Relaxed structures: Zn0.4375Cd0.5625Se/Cd0.25Mg0.75S0.875Se0.125 on InP(001)

Each layer is strained to the substrate's lattice, and an alloy is one quasirandom cell.

Bulk Cd0.25Mg0.75S0.875Se0.125, strained in its (001) plane (4 Cd, 12 Mg, 14 S and 2 Se atoms), relaxed in r2SCAN+rVV10:
32
Lattice="8.3226 0 0 0 8.3226 0 0 0 11.0065" pbc="T T T"
Mg 4.151 0.002 0.647
Cd 0.01 0.015 0.654
Mg 4.161 4.159 0.686
Mg 8.322 4.159 0.689
S 6.184 0.057 2.024
S 2.078 4.147 2.025
S 6.243 4.082 1.982
S 2.138 0.014 2.066
Mg 2.037 6.237 3.339
Mg 2.1 2.085 3.408
Mg 6.224 2.082 3.404
Cd 6.259 6.215 3.364
S 8.318 2.092 4.695
S 4.171 2.105 4.793
S 0.052 6.225 4.759
Se 4.098 6.231 4.856
Cd 8.284 0.016 6.174
Mg 4.222 0.081 6.187
Cd 0.012 4.138 6.229
Mg 4.163 4.097 6.251
S 6.196 0.01 7.645
S 2.14 4.145 7.648
S 6.195 4.154 7.633
Se 2.134 0.018 7.66
Mg 6.225 2.086 8.969
Mg 2.099 6.18 9.02
Mg 6.224 6.239 8.964
Mg 2.086 2.146 9.053
S 8.303 2.158 10.282
S 8.31 6.178 10.29
S 4.172 2.093 10.351
S 4.175 6.228 10.356

A superlattice of the two layers (20 Cd, 18 Mg, 21 S, 27 Se and 10 Zn atoms), relaxed in r2SCAN:
96
Lattice="8.3226 0 0 0 8.3226 0 0 0 34.3417" pbc="T T T"
Zn 0.037 0.034 0.606
Zn 0.033 4.124 0.635
Cd 4.125 0.093 0.658
Cd 4.12 4.061 0.746
Se 6.365 0.012 2.021
Se 1.955 0.113 2.144
Se 6.381 4.148 2.086
Se 1.928 4.038 2.208
Zn 2 2.048 3.648
Cd 2.024 6.261 3.64
Cd 6.312 6.268 3.645
Cd 6.312 2.053 3.68
Se 4.034 2.073 5.029
Se 0.125 1.96 5.222
Se 4.166 6.237 5.168
Se 0.007 6.36 5.334
Zn 0.039 0.033 6.749
Cd 4.108 0.041 6.728
Cd 0.037 4.126 6.715
Cd 4.098 4.109 6.721
Se 6.353 0.12 8.145
Se 6.242 4.049 8.254
Se 1.957 8.321 8.282
Se 2.054 4.164 8.39
Zn 2.016 2.053 9.669
Zn 6.317 2.054 9.654
Zn 2.007 6.27 9.686
Cd 6.32 6.276 9.668
Se 4.168 2.036 10.877
Se 4.05 6.275 11.006
Se 0.003 2.07 11.125
Se 0.119 6.249 11.255
Zn 0.033 4.12 12.548
Cd 4.115 4.111 12.486
Zn 0.033 0.038 12.566
Cd 4.115 0.044 12.583
Se 6.328 4.165 13.917
Se 6.349 0 13.968
Se 1.985 4.047 14.046
Se 1.962 0.12 14.095
Zn 2.048 2.101 15.543
Cd 2.053 6.229 15.54
Cd 6.251 2.1 15.554
Cd 6.273 6.226 15.558
Se 4.035 2.084 16.999
Se 0.109 2.159 17.03
Se 4.157 6.243 17.134
Se 0.005 6.184 17.191
Mg 4.125 0.04 18.555
Cd 0.032 0.066 18.616
Mg 4.119 4.124 18.558
Mg 0.035 4.114 18.653
S 6.162 0.101 19.922
S 6.216 4.049 19.852
S 2.16 0.03 20.031
S 2.103 4.134 19.984
Cd 6.244 6.215 21.213
Mg 6.212 2.1 21.336
Mg 2.055 6.235 21.272
Mg 2.117 2.091 21.373
S 8.311 2.097 22.607
S 0.032 6.228 22.635
S 4.182 2.1 22.731
Se 4.121 6.224 22.765
Cd 8.278 0.009 24.079
Mg 4.232 0.071 24.104
Cd 0.002 4.154 24.131
Mg 4.17 4.091 24.16
S 2.146 4.149 25.536
S 6.187 4.151 25.539
Se 2.139 0.009 25.557
S 6.193 0.01 25.558
Mg 6.209 2.09 26.878
Mg 2.116 2.15 26.934
Mg 2.121 6.169 26.92
Mg 6.203 6.232 26.859
S 8.312 2.157 28.124
S 8.308 6.168 28.132
S 4.174 2.093 28.276
S 4.179 6.227 28.28
Cd 0.006 0.009 29.485
Mg 8.31 4.153 29.523
Mg 4.16 0 29.593
Mg 4.172 4.158 29.627
S 2.095 0.007 30.941
S 6.229 0.058 30.922
S 6.289 4.095 30.884
S 2.031 4.152 30.879
Mg 2.035 2.096 32.248
Mg 1.968 6.225 32.2
Mg 6.297 2.088 32.293
Cd 6.362 6.227 32.287
S 4.152 2.107 33.469
Se 4.082 6.212 33.586
S 0.022 2.087 33.687
S 0.099 6.231 33.791
